Relaxed structures from a DFT study of CH3CH(CH3)NC(CH3)N adsorbed on Al-terminated θ-CuAl2(001)

They can include metastable forms and reference structures, such as a clean host or a free molecule. Learned potentials proposed many of the starting structures, and made any amorphous part.

A slab (Al64C5Cu24H10N2), relaxed in rev-vdW-DF2 with the first 48 atoms held:
105
Lattice="12.0884 0 0 0 12.0884 0 0 0 25" pbc="T T F"
Al 3.979 0.957 6
Al 10.023 0.957 6
Al 0.957 2.065 6
Al 7.001 2.065 6
Al 5.088 3.979 6
Al 11.132 3.979 6
Al 2.065 5.088 6
Al 8.11 5.088 6
Al 3.979 7.001 6
Al 10.023 7.001 6
Al 0.957 8.11 6
Al 7.001 8.11 6
Al 5.088 10.023 6
Al 11.132 10.023 6
Al 2.065 11.132 6
Al 8.11 11.132 6
Cu 0 0 7.218
Cu 6.044 0 7.218
Cu 3.022 3.022 7.218
Cu 9.066 3.022 7.218
Cu 0 6.044 7.218
Cu 6.044 6.044 7.218
Cu 3.022 9.066 7.218
Cu 9.066 9.066 7.218
Al 2.065 0.957 8.435
Al 8.11 0.957 8.435
Al 5.088 2.065 8.435
Al 11.132 2.065 8.435
Al 0.957 3.979 8.435
Al 7.001 3.979 8.435
Al 3.979 5.088 8.435
Al 10.023 5.088 8.435
Al 2.065 7.001 8.435
Al 8.11 7.001 8.435
Al 5.088 8.11 8.435
Al 11.132 8.11 8.435
Al 0.957 10.023 8.435
Al 7.001 10.023 8.435
Al 3.979 11.132 8.435
Al 10.023 11.132 8.435
Cu 0 0 9.653
Cu 6.044 0 9.653
Cu 3.022 3.022 9.653
Cu 9.066 3.022 9.653
Cu 0 6.044 9.653
Cu 6.044 6.044 9.653
Cu 3.022 9.066 9.653
Cu 9.066 9.066 9.653
Al 10.01 0.942 10.815
Al 0.931 2.089 10.779
Al 6.979 2.071 10.79
Al 5.092 3.957 10.788
Al 11.124 3.972 10.824
Al 2.074 5.081 10.826
Al 8.103 5.082 10.848
Al 3.96 6.977 10.809
Al 10.001 6.982 10.81
Al 0.934 8.109 10.814
Al 6.994 8.103 10.827
Al 5.114 9.995 10.759
Al 11.132 10.009 10.818
Al 8.109 11.147 10.827
Al 2.107 11.162 10.839
Al 4.007 0.98 10.892
Cu 6.018 0.028 12.147
Cu 3.034 3 12.141
Cu 9.049 3.024 12.129
Cu 6.048 6.031 12.128
Cu 12.084 6.029 12.12
Cu 2.993 9.037 12.106
Cu 9.045 9.074 12.125
Cu 0.008 12.071 12.124
Al 6.828 3.806 13.016
Al 2.042 0.949 13.059
Al 8.13 0.932 13.088
Al 11.145 2.075 13.107
Al 0.921 3.933 13.106
Al 3.957 5.103 13.087
Al 9.992 5.115 13.111
Al 2.086 6.941 13.104
Al 8.143 6.971 13.11
Al 5.092 8.117 13.1
Al 11.105 8.09 13.125
Al 0.869 9.928 13.067
Al 6.943 9.999 13.1
Al 4.045 10.975 13.091
Al 9.985 11.164 13.107
Al 4.965 1.988 13.442
N 3.094 12.066 14.299
N 4.508 1.515 15.311
C 3.683 0.484 15.413
H 5.386 4.132 15.706
H 7.148 2.228 15.783
H 3.782 3.863 16.441
C 5.102 2.128 16.522
C 4.855 3.637 16.534
H 2.835 10.963 16.519
H 6.75 0.698 16.606
C 6.59 1.786 16.624
C 3.368 11.897 16.727
H 2.714 0.446 17.344
H 4.272 11.679 17.314
H 4.593 1.707 17.401
H 5.222 4.069 17.477
H 7.01 2.187 17.558

A slab (Al64C5Cu24H10N2), relaxed in rev-vdW-DF2 with the first 48 atoms held:
105
Lattice="12.0884 0 0 0 12.0884 0 0 0 25" pbc="T T F"
Al 3.979 0.957 6
Al 10.023 0.957 6
Al 0.957 2.065 6
Al 7.001 2.065 6
Al 5.088 3.979 6
Al 11.132 3.979 6
Al 2.065 5.088 6
Al 8.11 5.088 6
Al 3.979 7.001 6
Al 10.023 7.001 6
Al 0.957 8.11 6
Al 7.001 8.11 6
Al 5.088 10.023 6
Al 11.132 10.023 6
Al 2.065 11.132 6
Al 8.11 11.132 6
Cu 0 0 7.218
Cu 6.044 0 7.218
Cu 3.022 3.022 7.218
Cu 9.066 3.022 7.218
Cu 0 6.044 7.218
Cu 6.044 6.044 7.218
Cu 3.022 9.066 7.218
Cu 9.066 9.066 7.218
Al 2.065 0.957 8.435
Al 8.11 0.957 8.435
Al 5.088 2.065 8.435
Al 11.132 2.065 8.435
Al 0.957 3.979 8.435
Al 7.001 3.979 8.435
Al 3.979 5.088 8.435
Al 10.023 5.088 8.435
Al 2.065 7.001 8.435
Al 8.11 7.001 8.435
Al 5.088 8.11 8.435
Al 11.132 8.11 8.435
Al 0.957 10.023 8.435
Al 7.001 10.023 8.435
Al 3.979 11.132 8.435
Al 10.023 11.132 8.435
Cu 0 0 9.653
Cu 6.044 0 9.653
Cu 3.022 3.022 9.653
Cu 9.066 3.022 9.653
Cu 0 6.044 9.653
Cu 6.044 6.044 9.653
Cu 3.022 9.066 9.653
Cu 9.066 9.066 9.653
Al 3.986 0.949 10.834
Al 9.995 0.94 10.797
Al 0.942 2.087 10.808
Al 6.996 2.069 10.812
Al 5.106 3.954 10.804
Al 2.043 5.082 10.835
Al 8.116 5.116 10.786
Al 3.932 6.967 10.758
Al 10.003 7.014 10.807
Al 0.954 8.112 10.826
Al 6.996 8.117 10.808
Al 5.122 10.001 10.833
Al 11.154 10.002 10.804
Al 2.089 11.143 10.826
Al 8.077 11.11 10.842
Al 11.129 3.989 10.865
Cu 0.018 0.004 12.106
Cu 3.037 3.034 12.121
Cu 9.081 3.096 12.137
Cu 6.03 6.031 12.061
Cu 9.068 9.102 12.118
Cu 12.038 6.037 12.159
Cu 3.054 9.077 12.155
Cu 6.07 12.039 12.181
Al 2.065 0.977 13.126
Al 8.194 0.995 13.059
Al 5.149 2.119 13.096
Al 11.156 2.081 13.103
Al 0.929 3.932 13.119
Al 6.992 4.003 13.123
Al 3.953 5.133 13.09
Al 9.754 5.362 13.078
Al 2.072 6.969 13.117
Al 5.05 8.037 13.06
Al 11.145 8.143 13.118
Al 0.924 9.994 13.105
Al 3.915 11.223 13.1
Al 10.041 11.193 13.062
Al 7.84 7.259 13.29
Al 7.316 10.321 13.486
N 6.493 8.546 14.19
C 6.615 9.05 15.459
N 7.169 10.244 15.472
H 7.223 0.881 15.797
H 9.431 11.66 16.089
H 5.71 0.205 16.445
H 5.817 7.282 16.354
C 6.793 0.289 16.621
C 6.176 8.271 16.664
C 7.451 10.999 16.695
C 8.963 11.098 16.913
H 9.425 10.1 16.952
H 5.36 8.794 17.187
H 7.002 8.144 17.381
H 7.011 10.454 17.548
H 6.957 0.84 17.558
H 9.179 11.622 17.855

A slab (Al64C5Cu24H10N2), relaxed in rev-vdW-DF2 with the first 48 atoms held:
105
Lattice="12.0884 0 0 0 12.0884 0 0 0 25" pbc="T T F"
Al 3.979 0.957 6
Al 10.023 0.957 6
Al 0.957 2.065 6
Al 7.001 2.065 6
Al 5.088 3.979 6
Al 11.132 3.979 6
Al 2.065 5.088 6
Al 8.11 5.088 6
Al 3.979 7.001 6
Al 10.023 7.001 6
Al 0.957 8.11 6
Al 7.001 8.11 6
Al 5.088 10.023 6
Al 11.132 10.023 6
Al 2.065 11.132 6
Al 8.11 11.132 6
Cu 0 0 7.218
Cu 6.044 0 7.218
Cu 3.022 3.022 7.218
Cu 9.066 3.022 7.218
Cu 0 6.044 7.218
Cu 6.044 6.044 7.218
Cu 3.022 9.066 7.218
Cu 9.066 9.066 7.218
Al 2.065 0.957 8.435
Al 8.11 0.957 8.435
Al 5.088 2.065 8.435
Al 11.132 2.065 8.435
Al 0.957 3.979 8.435
Al 7.001 3.979 8.435
Al 3.979 5.088 8.435
Al 10.023 5.088 8.435
Al 2.065 7.001 8.435
Al 8.11 7.001 8.435
Al 5.088 8.11 8.435
Al 11.132 8.11 8.435
Al 0.957 10.023 8.435
Al 7.001 10.023 8.435
Al 3.979 11.132 8.435
Al 10.023 11.132 8.435
Cu 0 0 9.653
Cu 6.044 0 9.653
Cu 3.022 3.022 9.653
Cu 9.066 3.022 9.653
Cu 0 6.044 9.653
Cu 6.044 6.044 9.653
Cu 3.022 9.066 9.653
Cu 9.066 9.066 9.653
Al 9.997 0.937 10.808
Al 0.93 2.092 10.758
Al 6.979 2.07 10.788
Al 5.093 3.957 10.791
Al 11.126 3.972 10.827
Al 2.082 5.088 10.827
Al 8.104 5.081 10.847
Al 3.964 6.99 10.816
Al 10.005 6.978 10.81
Al 0.944 8.11 10.818
Al 6.993 8.102 10.823
Al 5.11 9.998 10.782
Al 11.131 9.999 10.813
Al 8.103 11.139 10.825
Al 2.095 11.175 10.839
Al 4.002 0.986 10.892
Cu 6.022 0.009 12.14
Cu 3.053 2.995 12.148
Cu 9.053 3.026 12.128
Cu 0.009 6.022 12.126
Cu 6.046 6.027 12.128
Cu 3.006 9.079 12.127
Cu 9.051 9.06 12.119
Cu 12.055 12.057 12.104
Al 6.83 3.807 13.017
Al 8.124 0.934 13.085
Al 1.892 1.034 13.097
Al 11.137 2.068 13.099
Al 0.934 3.919 13.099
Al 3.956 5.108 13.09
Al 9.993 5.121 13.11
Al 2.1 6.964 13.106
Al 8.137 6.97 13.111
Al 5.098 8.123 13.109
Al 11.112 8.081 13.126
Al 0.86 9.935 13.067
Al 6.955 9.986 13.107
Al 3.962 11.125 13.058
Al 9.962 11.15 13.104
Al 5.02 1.939 13.442
N 2.989 0.086 14.3
N 4.547 1.48 15.311
C 3.49 0.688 15.41
H 7.169 2.352 15.703
H 5.27 4.114 15.802
H 6.897 0.738 16.414
C 6.676 1.81 16.525
C 5.168 2.063 16.523
H 1.81 12.051 16.497
C 4.833 3.55 16.642
H 3.745 3.717 16.634
C 2.776 0.429 16.716
H 2.619 1.347 17.3
H 3.356 11.817 17.34
H 4.751 1.544 17.4
H 7.114 2.16 17.471
H 5.244 3.96 17.577

A slab (Al64C5Cu24H10N2), relaxed in rev-vdW-DF2 with the first 48 atoms held:
105
Lattice="12.0884 0 0 0 12.0884 0 0 0 25" pbc="T T F"
Al 3.979 0.957 6
Al 10.023 0.957 6
Al 0.957 2.065 6
Al 7.001 2.065 6
Al 5.088 3.979 6
Al 11.132 3.979 6
Al 2.065 5.088 6
Al 8.11 5.088 6
Al 3.979 7.001 6
Al 10.023 7.001 6
Al 0.957 8.11 6
Al 7.001 8.11 6
Al 5.088 10.023 6
Al 11.132 10.023 6
Al 2.065 11.132 6
Al 8.11 11.132 6
Cu 0 0 7.218
Cu 6.044 0 7.218
Cu 3.022 3.022 7.218
Cu 9.066 3.022 7.218
Cu 0 6.044 7.218
Cu 6.044 6.044 7.218
Cu 3.022 9.066 7.218
Cu 9.066 9.066 7.218
Al 2.065 0.957 8.435
Al 8.11 0.957 8.435
Al 5.088 2.065 8.435
Al 11.132 2.065 8.435
Al 0.957 3.979 8.435
Al 7.001 3.979 8.435
Al 3.979 5.088 8.435
Al 10.023 5.088 8.435
Al 2.065 7.001 8.435
Al 8.11 7.001 8.435
Al 5.088 8.11 8.435
Al 11.132 8.11 8.435
Al 0.957 10.023 8.435
Al 7.001 10.023 8.435
Al 3.979 11.132 8.435
Al 10.023 11.132 8.435
Cu 0 0 9.653
Cu 6.044 0 9.653
Cu 3.022 3.022 9.653
Cu 9.066 3.022 9.653
Cu 0 6.044 9.653
Cu 6.044 6.044 9.653
Cu 3.022 9.066 9.653
Cu 9.066 9.066 9.653
Al 3.986 0.949 10.834
Al 9.995 0.94 10.797
Al 0.942 2.087 10.809
Al 6.996 2.069 10.811
Al 5.107 3.954 10.804
Al 2.043 5.082 10.835
Al 8.116 5.117 10.785
Al 3.932 6.967 10.758
Al 10.003 7.014 10.807
Al 0.954 8.112 10.825
Al 6.997 8.117 10.809
Al 5.122 10.001 10.832
Al 11.154 10.003 10.805
Al 2.089 11.143 10.826
Al 8.077 11.11 10.842
Al 11.129 3.989 10.865
Cu 0.017 0.004 12.106
Cu 3.037 3.034 12.121
Cu 9.081 3.096 12.136
Cu 6.03 6.031 12.062
Cu 9.068 9.103 12.119
Cu 12.038 6.037 12.159
Cu 3.053 9.077 12.155
Cu 6.069 12.04 12.18
Al 2.064 0.977 13.126
Al 8.192 0.998 13.062
Al 5.149 2.119 13.095
Al 11.157 2.081 13.102
Al 0.929 3.932 13.12
Al 6.993 4.003 13.123
Al 3.952 5.133 13.09
Al 9.753 5.362 13.078
Al 2.072 6.969 13.117
Al 5.053 8.041 13.056
Al 11.145 8.143 13.118
Al 0.924 9.994 13.106
Al 3.914 11.223 13.098
Al 10.039 11.194 13.062
Al 7.84 7.26 13.293
Al 7.316 10.324 13.488
N 6.494 8.548 14.19
C 6.603 9.056 15.459
N 7.156 10.251 15.474
H 7.068 0.882 15.794
H 9.348 11.781 16.076
H 5.789 7.294 16.351
H 5.601 0.131 16.463
C 6.68 0.272 16.625
C 6.151 8.281 16.662
C 7.41 11.019 16.695
H 9.428 10.223 16.938
C 8.915 11.196 16.902
H 5.334 8.809 17.179
H 6.971 8.15 17.384
H 6.826 0.835 17.559
H 7.006 10.451 17.552
H 9.11 11.73 17.843

A slab (Al64C5Cu24H10N2), relaxed in rev-vdW-DF2 with the first 48 atoms held:
105
Lattice="12.0884 0 0 0 12.0884 0 0 0 25" pbc="T T F"
Al 3.979 0.957 6
Al 10.023 0.957 6
Al 0.957 2.065 6
Al 7.001 2.065 6
Al 5.088 3.979 6
Al 11.132 3.979 6
Al 2.065 5.088 6
Al 8.11 5.088 6
Al 3.979 7.001 6
Al 10.023 7.001 6
Al 0.957 8.11 6
Al 7.001 8.11 6
Al 5.088 10.023 6
Al 11.132 10.023 6
Al 2.065 11.132 6
Al 8.11 11.132 6
Cu 0 0 7.218
Cu 6.044 0 7.218
Cu 3.022 3.022 7.218
Cu 9.066 3.022 7.218
Cu 0 6.044 7.218
Cu 6.044 6.044 7.218
Cu 3.022 9.066 7.218
Cu 9.066 9.066 7.218
Al 2.065 0.957 8.435
Al 8.11 0.957 8.435
Al 5.088 2.065 8.435
Al 11.132 2.065 8.435
Al 0.957 3.979 8.435
Al 7.001 3.979 8.435
Al 3.979 5.088 8.435
Al 10.023 5.088 8.435
Al 2.065 7.001 8.435
Al 8.11 7.001 8.435
Al 5.088 8.11 8.435
Al 11.132 8.11 8.435
Al 0.957 10.023 8.435
Al 7.001 10.023 8.435
Al 3.979 11.132 8.435
Al 10.023 11.132 8.435
Cu 0 0 9.653
Cu 6.044 0 9.653
Cu 3.022 3.022 9.653
Cu 9.066 3.022 9.653
Cu 0 6.044 9.653
Cu 6.044 6.044 9.653
Cu 3.022 9.066 9.653
Cu 9.066 9.066 9.653
Al 0.884 2.14 10.721
Al 5.162 9.95 10.721
Al 9.995 0.946 10.816
Al 6.976 2.063 10.785
Al 5.085 3.954 10.785
Al 11.091 4.018 10.839
Al 2.066 5.093 10.829
Al 3.968 6.973 10.816
Al 0.957 8.13 10.792
Al 7.04 8.069 10.839
Al 11.153 10.024 10.792
Al 2.07 11.137 10.818
Al 8.116 11.133 10.829
Al 3.986 0.964 10.853
Al 8.103 5.081 10.864
Al 10.023 7.001 10.864
Cu 6.027 0.012 12.147
Cu 12.064 0 12.094
Cu 3.035 3.005 12.148
Cu 9.014 3.027 12.145
Cu 6.049 5.992 12.145
Cu 3.022 9.042 12.094
Cu 12.079 6.106 12.157
Cu 9.128 9.056 12.157
Al 1.976 1.012 12.944
Al 4.034 11.043 12.942
Al 6.725 3.703 13.046
Al 8.131 0.916 13.101
Al 11.14 2.107 13.09
Al 0.908 3.974 13.105
Al 3.94 5.107 13.103
Al 9.991 5.115 13.149
Al 2.103 6.98 13.12
Al 8.137 6.968 13.149
Al 5.129 8.118 13.09
Al 11.432 8.409 13.08
Al 6.996 9.974 13.105
Al 10.003 11.168 13.121
Al 1.273 10.34 13.402
Al 4.864 1.84 13.501
N 2.718 11.784 14.189
N 4.18 1.151 15.29
C 3.239 0.215 15.351
H 6.789 1.93 15.818
H 4.942 3.76 15.83
H 1.924 11.012 16.43
H 6.442 0.337 16.541
C 4.745 1.709 16.544
C 6.244 1.416 16.626
C 4.442 3.205 16.64
H 3.361 3.397 16.568
C 2.693 11.761 16.649
H 3.484 11.284 17.249
H 2.243 0.468 17.262
H 4.261 1.214 17.398
H 6.646 1.773 17.586
H 4.806 3.604 17.598
